Relaxed surfaces of MgCd2Se3 (Imm2)

Miller indices refer to the conventional cell with roughly a = 4.3 Å, b = 13.0 Å, c = 6.1 Å. A slab's termination, or an adsorbate's site, needn't be the most stable one. Unless it was free, the lattice is the bulk crystal's, which may come from another functional.

A (010) slab (6 Cd, 3 Mg and 9 Se atoms), relaxed in r2SCAN+rVV10 with the first 6 atoms held:
18
Lattice="4.2788 0 0 0 6.0345 0 0 0 31.4345" pbc="T T F"
Cd 2.139 2.999 13.594
Se 0 4.55 13.633
Mg 0 0.002 15.717
Se 2.139 1.42 15.717
Cd 2.139 2.999 17.84
Se 0 4.55 17.802
Se 2.139 1.689 7.049
Cd 0 0.437 7.723
Mg 2.139 3.035 9.207
Se 0 4.448 9.354
Se 2.139 1.575 11.361
Cd 0 0.016 11.475
Cd 0 0.016 19.959
Se 2.139 1.575 20.073
Se 0 4.448 22.081
Mg 2.139 3.035 22.227
Cd 0 0.437 23.712
Se 2.139 1.689 24.386

A (010) slab (4 Cd, 2 Mg and 6 Se atoms), relaxed in RPBE:
12
Lattice="4.3948 0 0 0 6.201 0 0 0 25.314" pbc="T T F"
Se 2.197 1.608 7.061
Cd 0 0.325 7.722
Mg 2.197 3.005 9.255
Se 0 4.461 9.407
Se 2.197 1.492 11.452
Cd 0 6.085 11.617
Cd 2.197 2.985 13.697
Se 0 4.592 13.862
Se 2.197 1.36 15.907
Mg 0 6.105 16.059
Cd 2.197 3.425 17.592
Se 0 4.708 18.253

A (010) slab with H added as an adsorbate (8 Cd, 1 H, 4 Mg and 12 Se atoms), relaxed in RPBE with the first 16 atoms held:
25
Lattice="4.3948 6.201 0 -4.3948 6.201 0 0 0 25.314" pbc="T T F"
Se -2.197 7.809 5.811
Se 2.197 7.809 5.811
Cd 0 0.325 6.472
Cd 0 6.526 6.472
Mg -2.197 9.206 8.005
Mg 2.197 9.206 8.005
Se 0 4.461 8.157
Se 0 10.662 8.157
Se -2.197 7.693 10.202
Se 2.197 7.693 10.202
Cd 0 6.085 10.367
Cd 0 12.286 10.367
Cd -2.197 9.186 12.447
Cd 2.197 9.186 12.447
Se 0 4.592 12.612
Se 0 10.793 12.612
Mg 0.001 6.164 14.673
Se -2.191 7.583 14.7
Se 2.19 7.586 14.701
Mg -0.002 12.302 14.815
Se -0.006 4.382 16.72
Cd -1.829 9.378 16.661
Cd 1.815 9.359 16.686
Se -0.004 11.186 17.202
H 0.007 5.353 17.844

A (010) slab with H added as an adsorbate (8 Cd, 1 H, 4 Mg and 12 Se atoms, net moment 0.8 μB), relaxed in RPBE with the first 16 atoms held:
25
Lattice="4.3948 6.201 0 -4.3948 6.201 0 0 0 25.314" pbc="T T F"
Se -2.197 7.809 5.811
Se 2.197 7.809 5.811
Cd 0 0.325 6.472
Cd 0 6.526 6.472
Mg -2.197 9.206 8.005
Mg 2.197 9.206 8.005
Se 0 4.461 8.157
Se 0 10.662 8.157
Se -2.197 7.693 10.202
Se 2.197 7.693 10.202
Cd 0 6.085 10.367
Cd 0 12.286 10.367
Cd -2.197 9.186 12.447
Cd 2.197 9.186 12.447
Se 0 4.592 12.612
Se 0 10.793 12.612
Mg 0.061 6.208 14.657
Se -2.196 7.563 14.675
Se 2.223 7.63 14.708
Mg -0.028 12.291 14.821
Cd 2.372 3.412 16.32
Se -0.083 4.477 16.72
Cd 1.728 8.998 17.137
Se -0.073 11.061 17.129
H 0.31 5.418 17.799

A (010) slab with H added as an adsorbate (8 Cd, 1 H, 4 Mg and 12 Se atoms, net moment 0.8 μB), relaxed in RPBE with the first 16 atoms held:
25
Lattice="4.3948 6.201 0 -4.3948 6.201 0 0 0 25.314" pbc="T T F"
Se -2.197 7.809 5.811
Se 2.197 7.809 5.811
Cd 0 0.325 6.472
Cd 0 6.526 6.472
Mg -2.197 9.206 8.005
Mg 2.197 9.206 8.005
Se 0 4.461 8.157
Se 0 10.662 8.157
Se -2.197 7.693 10.202
Se 2.197 7.693 10.202
Cd 0 6.085 10.367
Cd 0 12.286 10.367
Cd -2.197 9.186 12.447
Cd 2.197 9.186 12.447
Se 0 4.592 12.612
Se 0 10.793 12.612
Se -2.238 7.544 14.621
Mg -0.032 6.16 14.715
Se 2.195 7.6 14.7
Mg -0.024 12.272 14.816
Cd -2.332 3.463 16.345
Cd -1.754 8.931 16.964
H 0.783 4.057 17.137
Se -0.347 5.076 17.13
Se -0.026 11.004 17.089

A (010) slab with H added as an adsorbate (8 Cd, 1 H, 4 Mg and 12 Se atoms, net moment 1 μB), relaxed in RPBE with the first 16 atoms held:
25
Lattice="4.3948 6.201 0 -4.3948 6.201 0 0 0 25.314" pbc="T T F"
Se -2.197 7.809 5.811
Se 2.197 7.809 5.811
Cd 0 0.325 6.472
Cd 0 6.526 6.472
Mg -2.197 9.206 8.005
Mg 2.197 9.206 8.005
Se 0 4.461 8.157
Se 0 10.662 8.157
Se -2.197 7.693 10.202
Se 2.197 7.693 10.202
Cd 0 6.085 10.367
Cd 0 12.286 10.367
Cd -2.197 9.186 12.447
Cd 2.197 9.186 12.447
Se 0 4.592 12.612
Se 0 10.793 12.612
Se 2.195 7.538 14.657
Se -2.205 7.612 14.694
Mg -0.029 6.068 14.846
Mg 0.019 12.265 14.849
H -2.194 5.226 15.02
Cd -2.198 3.527 16.182
Cd 2.187 3.449 16.43
Se 0.01 4.714 17.083
Se -0.02 10.9 17.079

A (010) slab with H added as an adsorbate (8 Cd, 1 H, 4 Mg and 12 Se atoms, net moment 0.1 μB), relaxed in RPBE with the first 16 atoms held:
25
Lattice="4.3948 6.201 0 -4.3948 6.201 0 0 0 25.314" pbc="T T F"
Se -2.197 7.809 5.811
Se 2.197 7.809 5.811
Cd 0 0.325 6.472
Cd 0 6.526 6.472
Mg -2.197 9.206 8.005
Mg 2.197 9.206 8.005
Se 0 4.461 8.157
Se 0 10.662 8.157
Se -2.197 7.693 10.202
Se 2.197 7.693 10.202
Cd 0 6.085 10.367
Cd 0 12.286 10.367
Cd -2.197 9.186 12.447
Cd 2.197 9.186 12.447
Se 0 4.592 12.612
Se 0 10.793 12.612
H 0.444 1.604 14.663
Se -2.124 7.649 14.742
Se 2.072 7.553 14.678
Mg 4.216 5.982 14.829
Mg -0.005 5.975 14.859
Cd -2.241 3.353 16.408
Cd 2.206 3.473 16.522
Se -0.057 4.659 17.094
Se 0.021 10.951 17.095

A (010) slab (8 Cd, 4 Mg and 12 Se atoms), relaxed in RPBE with the first 16 atoms held:
24
Lattice="4.3948 6.201 0 -4.3948 6.201 0 0 0 25.314" pbc="T T F"
Se -2.197 7.809 5.811
Se 2.197 7.809 5.811
Cd 0 0.325 6.472
Cd 0 6.526 6.472
Mg -2.197 9.206 8.005
Mg 2.197 9.206 8.005
Se 0 4.461 8.157
Se 0 10.662 8.157
Se -2.197 7.693 10.202
Se 2.197 7.693 10.202
Cd 0 6.085 10.367
Cd 0 12.286 10.367
Cd -2.197 9.186 12.447
Cd 2.197 9.186 12.447
Se 0 4.592 12.612
Se 0 10.793 12.612
Se -2.198 7.562 14.651
Se 2.201 7.569 14.659
Mg 0.006 6.113 14.802
Mg 0.003 12.308 14.806
Cd -2.198 3.436 16.341
Cd 2.184 3.43 16.335
Se -0.003 4.72 16.999
Se -0.005 10.904 16.996
